Relaxed surfaces of Pt2Au3 (R-3m)

Miller indices refer to the conventional cell with roughly a = 2.8 Å, c = 35.2 Å. A slab's termination, or an adsorbate's site, needn't be the most stable one. Unless it was free, the lattice is the bulk crystal's, which may come from another functional.

A (0001) slab (3 Au and 2 Pt atoms), relaxed in r2SCAN with the first 2 atoms held:
5
Lattice="2.8425 0 0 -1.4213 2.4617 0 0 0 23.6061" pbc="T T F"
Au 0 0 5.829
Au 1.421 0.821 8.306
Pt 0 1.641 10.642
Pt 0 0 12.903
Au 1.421 0.821 15.268

A (0001) slab with CO added as an adsorbate (21 Au, 1 C, 1 O and 14 Pt atoms), relaxed in r2SCAN with the first 14 atoms held:
37
Lattice="-1.4213 7.385 0 -7.1063 2.4617 0 0 0 23.6061" pbc="T T F"
Au 0 0 5.829
Au -4.264 2.462 5.829
Au -1.421 2.462 5.829
Au -5.685 4.923 5.829
Au -2.843 4.923 5.829
Au -7.106 7.385 5.829
Au -4.264 7.385 5.829
Au -1.421 0.821 8.306
Au -5.685 3.282 8.306
Au -2.843 3.282 8.306
Au -7.106 5.744 8.306
Au -4.264 5.744 8.306
Au -1.421 5.744 8.306
Au -5.685 8.206 8.306
Pt -2.856 1.646 10.647
Pt -7.108 4.102 10.644
Pt -4.265 4.105 10.644
Pt -1.421 4.103 10.629
Pt -5.682 6.55 10.648
Pt -2.832 6.574 10.648
Pt -7.104 9.026 10.644
Pt -7.089 2.477 12.936
Pt -4.286 2.471 12.936
Pt -1.418 2.462 12.886
Pt -5.682 4.9 12.938
Pt -2.846 4.922 12.886
Pt -7.108 7.389 12.886
Pt -4.264 7.386 12.877
Au -1.456 0.837 15.244
Au -2.818 3.285 15.242
Au -1.435 5.725 15.242
Au -7.119 5.77 15.243
Au -4.236 5.77 15.245
Au -5.68 8.173 15.245
Au -5.686 3.286 15.343
C -5.687 3.271 17.329
O -5.688 3.266 18.462

A (0001) slab with CO added as an adsorbate (21 Au, 1 C, 1 O and 14 Pt atoms), relaxed in r2SCAN with the first 14 atoms held:
37
Lattice="-1.4213 7.385 0 -7.1063 2.4617 0 0 0 23.6061" pbc="T T F"
Au 0 0 5.829
Au -4.264 2.462 5.829
Au -1.421 2.462 5.829
Au -5.685 4.923 5.829
Au -2.843 4.923 5.829
Au -7.106 7.385 5.829
Au -4.264 7.385 5.829
Au -1.421 0.821 8.306
Au -5.685 3.282 8.306
Au -2.843 3.282 8.306
Au -7.106 5.744 8.306
Au -4.264 5.744 8.306
Au -1.421 5.744 8.306
Au -5.685 8.206 8.306
Pt -2.841 1.631 10.636
Pt -7.1 4.104 10.644
Pt -4.267 4.106 10.641
Pt -1.422 4.104 10.633
Pt -7.109 9.022 10.638
Pt -5.684 6.554 10.666
Pt -2.852 6.575 10.656
Pt -7.094 2.467 12.91
Pt -4.269 2.453 12.879
Pt -1.414 2.457 12.881
Pt -5.686 4.893 12.949
Pt -2.859 4.935 12.879
Pt -7.1 7.393 12.909
Pt -4.294 7.394 12.947
Au -2.802 3.301 15.181
Au -1.447 5.736 15.224
Au -1.395 0.831 15.253
Au -7.093 5.761 15.259
Au -4.25 5.759 15.291
Au -5.64 8.199 15.35
Au -5.672 3.332 15.354
C -5.076 1.995 16.909
O -5.133 1.958 18.06

A (0001) slab with CO added as an adsorbate (21 Au, 1 C, 1 O and 14 Pt atoms), relaxed in r2SCAN with the first 14 atoms held:
37
Lattice="-1.4213 7.385 0 -7.1063 2.4617 0 0 0 23.6061" pbc="T T F"
Au 0 0 5.829
Au -4.264 2.462 5.829
Au -1.421 2.462 5.829
Au -5.685 4.923 5.829
Au -2.843 4.923 5.829
Au -7.106 7.385 5.829
Au -4.264 7.385 5.829
Au -1.421 0.821 8.306
Au -5.685 3.282 8.306
Au -2.843 3.282 8.306
Au -7.106 5.744 8.306
Au -4.264 5.744 8.306
Au -1.421 5.744 8.306
Au -5.685 8.206 8.306
Pt -2.843 1.641 10.639
Pt -7.105 4.095 10.638
Pt -4.257 4.108 10.638
Pt -5.693 6.568 10.638
Pt -1.415 4.107 10.657
Pt -2.842 6.557 10.657
Pt -7.113 9.03 10.657
Pt -4.253 2.46 12.899
Pt -1.428 2.453 12.899
Pt -5.685 4.923 12.883
Pt -2.833 4.902 12.932
Pt -7.093 7.404 12.932
Pt -4.268 7.395 12.899
Pt -1.444 7.388 12.932
Au -5.681 3.285 15.23
Au -7.106 5.739 15.23
Au -4.268 5.746 15.23
Au -1.38 0.8 15.325
Au -2.845 3.328 15.325
Au -1.421 5.744 15.295
Au -5.723 8.181 15.325
C -2.843 1.641 16.755
O -2.843 1.641 17.917
